Relaxed surfaces of NaW3Re4Al4O27 (Pmc21)

Miller indices refer to the conventional cell with roughly a = 35.9 Å, b = 5.4 Å, c = 5.2 Å. A slab's termination, or an adsorbate's site, needn't be the most stable one. Unless it was free, the lattice is the bulk crystal's, which may come from another functional.

A (100) slab (8 Al, 2 Na, 54 O, 8 Re and 6 W atoms), relaxed in r2SCAN with the first 52 atoms held:
78
Lattice="5.2212 0 0 0 5.3699 0 0 0 48.9616" pbc="T T F"
O 0.114 2.701 13.137
O 2.725 2.669 13.137
O 0.081 0.017 13.167
Re 1.402 1.343 13.183
Re 4.013 4.027 13.183
O 2.691 5.353 13.167
O 1.408 1.369 15.054
O 4.019 4 15.054
O 0.1 0.006 16.887
Re 1.414 1.343 16.899
O 0.113 2.692 16.937
O 2.724 2.678 16.937
Re 4.025 4.027 16.899
O 2.711 5.364 16.887
O 1.413 1.298 18.796
O 4.023 4.072 18.796
Al 1.161 0.868 20.403
Al 3.772 4.502 20.403
O 4.641 0.641 20.866
O 2.031 4.729 20.866
O 2.03 2.044 21.47
O 4.64 3.326 21.47
Al 3.77 1.813 21.933
Al 1.16 3.557 21.933
O 4.053 1.359 23.532
O 1.442 4.011 23.532
O 0.501 0.289 25.408
W 4.318 1.38 25.408
O 2.547 2.416 25.408
O 5.158 2.954 25.408
W 1.707 3.99 25.408
O 3.112 5.081 25.408
O 4.053 1.359 27.284
O 1.442 4.011 27.284
Al 3.77 1.813 28.884
Al 1.16 3.557 28.884
O 2.03 2.044 29.346
O 4.64 3.326 29.346
O 4.641 0.641 29.95
O 2.031 4.729 29.95
Al 1.161 0.868 30.413
Al 3.772 4.502 30.413
O 1.413 1.298 32.02
O 4.023 4.072 32.02
O 0.1 0.006 33.929
Re 1.414 1.343 33.917
O 0.113 2.692 33.879
O 2.724 2.678 33.879
Re 4.025 4.027 33.917
O 2.711 5.364 33.929
O 1.408 1.369 35.763
O 4.019 4 35.763
Na 4.281 1.468 7.481
Na 1.67 3.902 7.481
O 1.495 1.479 7.576
O 4.105 3.891 7.576
O 5.152 0.303 9.346
O 2.541 5.067 9.346
W 1.693 1.313 9.402
W 4.303 4.057 9.402
O 3.179 2.349 9.487
O 0.568 3.021 9.487
O 1.437 1.302 11.297
O 4.048 4.068 11.297
Re 1.403 1.344 37.598
Re 4.013 4.026 37.598
O 0.096 0.002 37.671
O 0.099 2.686 37.695
O 2.71 2.684 37.695
O 2.707 5.368 37.671
O 1.404 1.329 39.702
O 4.015 4.041 39.702
W 1.404 1.34 41.428
W 4.014 4.03 41.428
O 0.098 0 41.838
O 2.709 0 41.838
O 0.099 2.685 41.824
O 2.709 2.685 41.824

A (100) slab (8 Al, 2 Na, 54 O, 8 Re and 6 W atoms), relaxed in r2SCAN with the first 60 atoms held:
78
Lattice="5.2212 0 0 0 5.3699 0 0 0 50.8162" pbc="T T F"
Al 1.161 0.868 12.76
Al 3.772 4.502 12.76
O 4.641 0.641 13.222
O 2.031 4.729 13.222
O 2.03 2.044 13.827
O 4.64 3.326 13.827
Al 3.77 1.813 14.289
Al 1.16 3.557 14.289
O 4.053 1.359 15.888
O 1.442 4.011 15.888
O 0.501 0.289 17.764
W 4.318 1.38 17.764
O 2.547 2.416 17.764
O 5.158 2.954 17.764
W 1.707 3.99 17.764
O 3.112 5.081 17.764
O 4.053 1.359 19.641
O 1.442 4.011 19.641
Al 3.77 1.813 21.24
Al 1.16 3.557 21.24
O 2.03 2.044 21.702
O 4.64 3.326 21.702
O 4.641 0.641 22.307
O 2.031 4.729 22.307
Al 1.161 0.868 22.769
Al 3.772 4.502 22.769
O 1.413 1.298 24.377
O 4.023 4.072 24.377
O 0.113 2.692 26.235
O 2.724 2.678 26.235
O 0.1 0.006 26.286
Re 1.414 1.343 26.274
Re 4.025 4.027 26.274
O 2.711 5.364 26.286
O 1.408 1.369 28.119
O 4.019 4 28.119
O 0.081 0.017 30.005
Re 1.402 1.343 29.989
O 0.114 2.701 30.036
O 2.725 2.669 30.036
Re 4.013 4.027 29.989
O 2.691 5.353 30.005
O 1.405 1.319 31.956
O 4.015 4.051 31.956
W 1.41 1.342 33.765
W 4.021 4.028 33.765
O 5.074 0.249 33.908
O 2.97 2.435 33.866
O 0.359 2.935 33.866
O 2.463 5.121 33.908
O 1.415 1.376 35.763
Na 4.012 1.354 35.763
Na 1.401 4.016 35.763
O 4.026 3.994 35.763
O 5.074 0.249 37.617
O 2.463 5.121 37.617
O 2.97 2.435 37.659
O 0.359 2.935 37.659
W 1.41 1.342 37.761
W 4.021 4.028 37.761
O 4.095 4.252 7.373
O 2.721 0.268 9.112
Re 4.063 4.211 9.077
O 0.164 2.798 9.168
O 2.722 2.875 9.196
O 0.17 0.181 9.301
Re 1.455 1.53 9.451
O 3.983 4.222 11.1
O 1.528 1.555 11.255
O 1.405 1.321 39.578
O 4.015 4.054 39.611
Re 4.015 4.028 41.397
O 0.069 0 41.62
O 0.103 2.717 41.597
O 2.74 2.682 41.596
O 2.706 5.335 41.621
Re 1.405 1.342 41.777
O 1.405 1.359 43.482
